Relaxed point defects in CuInBe2HgTe5 (C2221)

Each is one defect in a periodic cell, named by the atoms that it adds and removes. Nearby atoms may have rearranged, and its site needn't be the most stable one. Unless it was free, the lattice is the bulk crystal's, which may come from another functional.

One interstitial H atom (Be16Cu8HHg8In8Te40, charge +1), loosely relaxed in r2SCAN:
81
Lattice="12.1626 0 0 6.0813 0 -12.1473 -3.0406 15.1055 0" pbc="T T T"
Te 16.448 0 -12.132
Te 7.493 3.277 -12.019
Te 10.808 6.281 -11.957
Te 16.855 6.264 -11.992
Te 13.627 3.201 -11.905
H 7.619 1.963 -10.776
In 3.016 13.499 -10.651
Cu 9.141 1.573 -10.584
Cu 15.192 1.641 -10.61
Be 6.033 4.746 -10.602
Be 12.161 4.702 -10.628
Be 9.09 7.571 -10.62
Be 15.18 7.561 -10.625
Hg 6.061 10.378 -10.627
Hg 12.142 10.384 -10.632
In 9.12 13.524 -10.622
Te 4.612 3.198 -9.344
Te 10.68 3.204 -9.348
Te 7.426 6.264 -9.26
Te 13.513 6.251 -9.267
Te 13.923 0.001 -9.112
Te 4.779 15.071 -9.075
Te 4.389 8.859 -8.959
Te 10.475 8.858 -8.959
Te 7.646 11.903 -8.875
Te 13.719 11.909 -8.872
In 6.055 1.585 -7.561
In 12.148 1.554 -7.594
Hg 3.029 4.742 -7.589
Hg 9.105 4.75 -7.59
Be 6.058 7.567 -7.585
Be 12.148 7.558 -7.594
Be 3.022 10.389 -7.596
Be 9.107 10.386 -7.593
Cu 6.109 13.448 -7.557
Cu 12.143 13.464 -7.6
Te 4.484 11.913 -6.324
Te 10.579 11.898 -6.324
Te 1.659 8.857 -6.227
Te 7.741 8.859 -6.226
Te 10.379 0.008 -6.061
Te 1.249 15.095 -6.081
Te 13.606 3.204 -5.858
Te 4.705 6.25 -5.915
Te 10.789 6.253 -5.917
Te 7.56 3.199 -5.841
Cu 2.996 1.627 -4.59
Be 6.086 4.71 -4.575
Be 12.145 4.699 -4.569
Be 3.028 7.559 -4.562
Be 9.107 7.552 -4.558
Hg 6.07 10.39 -4.563
Hg 12.147 10.379 -4.554
In 3.032 13.533 -4.556
In 9.109 13.51 -4.571
Cu 9.108 1.633 -4.533
Te 4.635 3.139 -3.33
Te 10.675 3.207 -3.278
Te 1.332 6.246 -3.185
Te 7.43 6.255 -3.195
Te -1.271 15.092 -3.06
Te 4.806 15.098 -3.032
Te 4.393 8.864 -2.891
Te 10.473 8.853 -2.886
Te 1.568 11.906 -2.804
Te 7.649 11.906 -2.798
Hg 3.275 4.905 -1.704
In 12.1 1.501 -1.586
In 6.096 1.562 -1.504
Hg 9.1 4.743 -1.521
Be -0.023 7.57 -1.504
Be 6.08 7.58 -1.525
Be 3.028 10.394 -1.52
Be 9.11 10.388 -1.523
Cu -0.015 13.458 -1.541
Cu 6.082 13.463 -1.52
Te -1.58 11.904 -0.255
Te 1.66 8.862 -0.154
Te 7.744 8.866 -0.154
Te 4.495 11.913 -0.247
Te 1.259 15.088 -0.017

One interstitial H atom (Be16Cu8HHg8In8Te40, charge -1), loosely relaxed in r2SCAN:
81
Lattice="12.1626 0 0 6.0813 0 -12.1473 -3.0406 15.1055 0" pbc="T T T"
Te 10.365 0.001 -12.142
Te 16.451 0.023 -12.11
Te 10.771 6.238 -11.983
Te 16.708 6.321 -11.978
Te 7.582 3.152 -11.946
Te 13.639 3.203 -11.887
Be 6.616 5.324 -11.284
Cu 9.109 1.614 -10.588
Be 12.161 4.736 -10.626
Be 15.109 7.598 -10.577
Hg 6.015 10.416 -10.623
Hg 12.156 10.425 -10.632
In 3.051 13.536 -10.643
In 9.095 13.548 -10.609
Cu 15.212 1.661 -10.543
Be 9.213 7.646 -10.522
Te 4.688 3.192 -9.382
Te 10.699 3.195 -9.36
Te 7.491 6.349 -9.255
Te 13.505 6.25 -9.215
Te 13.907 0.008 -9.096
Te 4.787 15.098 -9.082
Te 4.355 8.881 -8.949
Te 10.558 8.913 -8.886
Te 7.626 11.924 -8.859
Te 13.736 11.934 -8.867
Hg 3.089 4.608 -7.659
In 5.985 1.558 -7.598
In 12.156 1.59 -7.567
Hg 9.132 4.729 -7.612
Be 6.031 7.574 -7.605
Be 3.003 10.403 -7.562
Be 9.099 10.415 -7.582
Cu 6.056 13.472 -7.561
Cu 12.134 13.466 -7.6
Be 12.169 7.559 -7.528
Te 7.688 8.882 -6.265
Te 4.473 11.918 -6.294
Te 10.567 11.918 -6.311
Te 1.658 8.874 -6.171
Te 10.371 0.018 -6.068
Te 1.229 15.066 -6.048
Te 7.543 3.197 -5.89
Te 4.682 6.242 -5.938
Te 10.763 6.269 -5.893
Te 13.599 3.234 -5.819
Cu 2.984 1.626 -4.576
Cu 9.093 1.657 -4.56
Be 6.088 4.716 -4.611
Be 9.036 7.624 -4.58
In 9.104 13.537 -4.566
Be 12.147 4.751 -4.511
Be 3.039 7.544 -4.53
Hg 12.033 10.302 -4.493
Hg 6.062 10.393 -4.544
In 3.005 13.522 -4.522
Te 4.699 3.103 -3.37
Te 10.679 3.203 -3.271
Te 7.392 6.259 -3.213
Te 1.422 6.218 -3.14
Te 7.843 0.007 -3.042
Te -1.298 15.103 -3.031
Te 10.33 8.841 -2.936
Te 4.393 8.866 -2.87
Te 1.536 11.878 -2.793
Te 7.6 11.964 -2.799
Hg 3.172 4.545 -1.597
Hg 9.068 4.726 -1.567
Be 9.047 10.382 -1.6
In 6.101 1.559 -1.486
In 12.137 1.566 -1.511
Be 6.039 7.542 -1.501
Be 3.045 10.419 -1.509
Cu -0.018 13.461 -1.517
Cu 6.065 13.522 -1.496
Be 0.626 6.976 -0.865
Te -1.621 11.888 -0.28
Te 7.694 8.876 -0.159
Te 4.493 11.951 -0.232
H 1.349 6.041 -0.079
Te 1.789 8.949 -0.004

One interstitial H atom (Be16Cu8HHg8In8Te40, atomic moments summing to 0.7 μB), relaxed in r2SCAN:
81
Lattice="12.1626 0 0 6.0813 0 -12.1473 -3.0406 15.1055 0" pbc="T T T"
Te 10.272 0.115 -12.032
Te 7.507 3.237 -12.016
Te 13.639 3.193 -11.951
Te 10.792 6.236 -12.02
Te 16.856 6.261 -12.029
Cu 15.19 1.622 -10.658
Be 6.05 4.713 -10.683
Be 12.2 4.723 -10.672
Be 9.108 7.531 -10.662
Be 15.189 7.562 -10.662
Hg 6.068 10.364 -10.653
Hg 12.118 10.369 -10.66
In 2.991 13.436 -10.685
In 9.066 13.566 -10.649
Cu 8.833 1.791 -10.332
Te 4.612 3.181 -9.396
H 7.933 2.574 -9.292
Te 10.772 3.225 -9.347
Te 7.433 6.228 -9.307
Te 13.54 6.255 -9.293
Te 4.758 14.886 -9.086
Te 10.892 15.091 -9.141
Te 4.395 8.849 -8.982
Te 10.476 8.829 -8.986
Te 7.668 11.868 -8.897
Te 13.702 11.865 -8.894
In 6.146 1.587 -7.69
In 12.177 1.545 -7.592
Hg 3.048 4.702 -7.632
Hg 9.117 4.718 -7.629
Be 6.07 7.539 -7.629
Be 12.157 7.547 -7.618
Be 3.023 10.375 -7.615
Be 9.129 10.365 -7.614
Cu 12.17 13.465 -7.624
Cu 6.125 13.363 -7.55
Te 7.742 8.843 -6.261
Te 4.479 11.874 -6.305
Te 10.588 11.903 -6.347
Te 1.655 8.86 -6.245
Te 4.328 0.018 -6.142
Te 7.329 15.09 -6.085
Te 7.541 3.193 -5.872
Te 13.636 3.197 -5.856
Te 4.706 6.244 -5.948
Te 10.791 6.25 -5.947
Cu 3.064 1.623 -4.601
Cu 9.082 1.616 -4.567
Be 6.08 4.708 -4.592
Be 12.152 4.71 -4.594
Be 3.025 7.55 -4.59
Be 9.111 7.542 -4.591
Hg 6.078 10.35 -4.57
Hg 12.168 10.41 -4.556
In 3.013 13.546 -4.589
In 9.114 13.516 -4.582
Te 4.626 3.186 -3.314
Te 10.681 3.186 -3.325
Te 1.345 6.261 -3.232
Te 7.431 6.255 -3.223
Te -1.252 15.102 -3.082
Te 7.807 0.005 -3.032
Te 4.383 8.852 -2.905
Te 10.472 8.855 -2.928
Te 7.635 11.901 -2.821
Te 1.554 11.955 -2.782
In 12.139 1.542 -1.581
Hg 3.055 4.74 -1.598
Hg 9.118 4.718 -1.566
Be -0.022 7.56 -1.554
Be 9.104 10.376 -1.558
In 6.018 1.564 -1.491
Be 6.06 7.55 -1.541
Be 3.02 10.4 -1.541
Cu -0.001 13.538 -1.47
Cu 6.056 13.46 -1.547
Te -1.578 11.876 -0.292
Te 4.469 11.925 -0.255
Te 1.663 8.848 -0.186
Te 7.729 8.863 -0.182
Te 7.338 15.084 -0.025
